Relaxed structures: In0.75Ga0.25As/GaAs0.0625Sb0.9375 on AlAs0.25Sb0.75(001)

Each layer is strained to the substrate's lattice, and an alloy is one quasirandom cell.

Bulk In0.75Ga0.25As, strained in its (001) plane (16 As, 4 Ga and 12 In atoms), relaxed in r2SCAN+rVV10:
32
Lattice="8.5419 0 0 0 8.5419 0 0 0 11.8242" pbc="T T T"
In 4.289 0.019 0.717
In 8.523 0.022 0.701
Ga 4.292 4.253 0.718
In 8.526 4.251 0.702
As 2.246 4.257 2.126
As 2.143 0.006 2.213
As 6.301 4.27 2.156
As 6.4 8.54 2.244
In 2.197 2.153 3.714
In 6.348 2.155 3.722
In 2.2 6.383 3.722
In 6.353 6.384 3.729
As 0.003 2.145 5.142
As 8.538 6.397 5.174
As 4.271 2.135 5.343
As 4.289 6.406 5.372
Ga 4.286 0.02 6.698
In 8.52 0.019 6.679
Ga 4.286 4.251 6.687
In 8.521 4.253 6.673
As 2.23 4.27 8.043
As 2.239 0 8.075
As 6.308 4.178 8.127
As 6.296 0.099 8.159
In 2.184 2.154 9.583
Ga 6.342 2.16 9.58
In 2.195 6.387 9.582
In 6.352 6.391 9.581
As 8.437 2.138 10.938
As 0.002 6.407 11.025
As 4.363 2.232 11.087
As 4.274 6.308 11.174

Bulk GaAs0.0625Sb0.9375, strained in its (001) plane (GaAs0.0625Sb0.9375), relaxed in r2SCAN+rVV10:
{"group": "Pmm2", "cell": {"a": 8.542, "b": 8.542, "c": 12.235}, "sites": [["As", "1b", 0, 0.5, 0.1875], ["Ga", "2e", 0.2483, 0, 0.5604], ["Ga", "2e", 0.2497, 0, 0.0624], ["Ga", "2f", 0.2388, 0.5, 0.0691], ["Ga", "2f", 0.2501, 0.5, 0.5624], ["Ga", "2g", 0, 0.2499, 0.8126], ["Ga", "2g", 0, 0.2612, 0.3059], ["Ga", "2h", 0.5, 0.2505, 0.3126], ["Ga", "2h", 0.5, 0.2518, 0.8146], ["Sb", "1a", 0, 0, 0.1875], ["Sb", "1a", 0, 0, 0.6873], ["Sb", "1b", 0, 0.5, 0.6875], ["Sb", "1c", 0.5, 0, 0.1876], ["Sb", "1c", 0.5, 0, 0.6875], ["Sb", "1d", 0.5, 0.5, 0.1874], ["Sb", "1d", 0.5, 0.5, 0.6876], ["Sb", "4i", 0.248, 0.252, 0.4353], ["Sb", "4i", 0.248, 0.252, 0.9397]]}

A superlattice of the two layers (26 As, 29 Ga, 19 In and 22 Sb atoms), relaxed in r2SCAN:
96
Lattice="8.5419 0 0 0 8.5419 0 0 0 36.0951" pbc="T T T"
In 0.026 4.275 0.718
Ga 4.246 4.276 0.669
In 4.271 8.537 0.715
In 0.003 8.538 0.759
As 6.284 4.276 2.097
As 2.261 4.284 2.158
As 6.384 8.537 2.242
As 2.16 8.528 2.258
In 2.205 2.157 3.72
In 6.337 2.168 3.703
In 6.341 6.373 3.72
In 2.208 6.383 3.769
As 8.536 2.152 5.128
As 8.522 6.393 5.177
As 4.276 2.141 5.345
As 4.301 6.403 5.391
Ga 4.289 0.024 6.701
In 8.513 0.024 6.67
Ga 4.288 4.25 6.697
In 8.516 4.251 6.674
As 2.228 4.27 8.042
As 2.236 0.002 8.069
As 6.306 4.178 8.129
As 6.294 0.101 8.157
In 2.184 2.154 9.582
Ga 6.335 2.16 9.571
In 2.198 6.388 9.581
In 6.347 6.393 9.575
As 8.429 2.141 10.916
As 8.539 6.406 11.009
As 4.367 2.233 11.087
As 4.278 6.308 11.181
In 4.292 0.023 12.546
In 8.515 0.028 12.49
In 8.511 4.248 12.502
Ga 4.302 4.249 12.551
As 2.225 4.244 13.91
As 2.118 0.02 14.002
As 6.317 4.265 14.005
As 6.419 0.003 14.06
In 2.152 2.158 15.511
In 2.151 6.379 15.469
In 6.392 2.137 15.57
In 6.393 6.402 15.558
As 0.034 6.401 17.047
As 0.027 2.139 17.065
As 4.244 2.121 17.098
As 4.236 6.418 17.078
Ga 0.014 4.274 18.356
Ga 4.256 4.273 18.375
Ga 0.099 8.537 18.404
Ga 4.179 8.537 18.44
Sb 2.13 4.271 19.896
Sb 6.412 4.273 19.876
As 2.13 8.539 19.866
Sb 6.419 8.537 19.866
Ga 2.133 2.032 21.317
Ga 2.132 6.507 21.32
Ga 6.413 2.129 21.392
Ga 6.413 6.411 21.397
Sb 0.018 2.115 22.9
Sb 4.257 2.114 22.891
Sb 0.018 6.425 22.903
Sb 4.256 6.426 22.894
Ga 4.273 0 24.448
Ga 0.015 4.27 24.423
Ga 4.259 4.27 24.419
Ga 0 0 24.452
Sb 2.138 0 25.974
Sb 6.407 -0.001 25.976
Sb 2.137 4.27 25.973
Sb 6.409 4.27 25.977
Ga 2.136 2.133 27.503
Ga 6.409 2.117 27.527
Ga 2.136 6.407 27.503
Ga 6.41 6.424 27.528
Sb 0.018 2.11 29.058
Sb 4.257 2.115 29.05
Sb 0.019 6.431 29.059
Sb 4.257 6.425 29.05
Ga 0.003 4.27 30.542
Ga 4.272 4.27 30.542
Ga 4.18 0 30.635
Ga 0.095 0 30.66
As 2.155 0 32.092
Sb 6.391 0.001 32.105
Sb 2.137 4.27 32.06
Sb 6.409 4.27 32.068
Ga 2.156 2.053 33.526
Ga 2.157 6.488 33.523
Ga 6.39 2.149 33.622
Ga 6.391 6.393 33.619
Sb 0.028 2.115 35.071
Sb 4.247 2.201 35.135
Sb 4.248 6.341 35.128
Sb 0.027 6.427 35.065
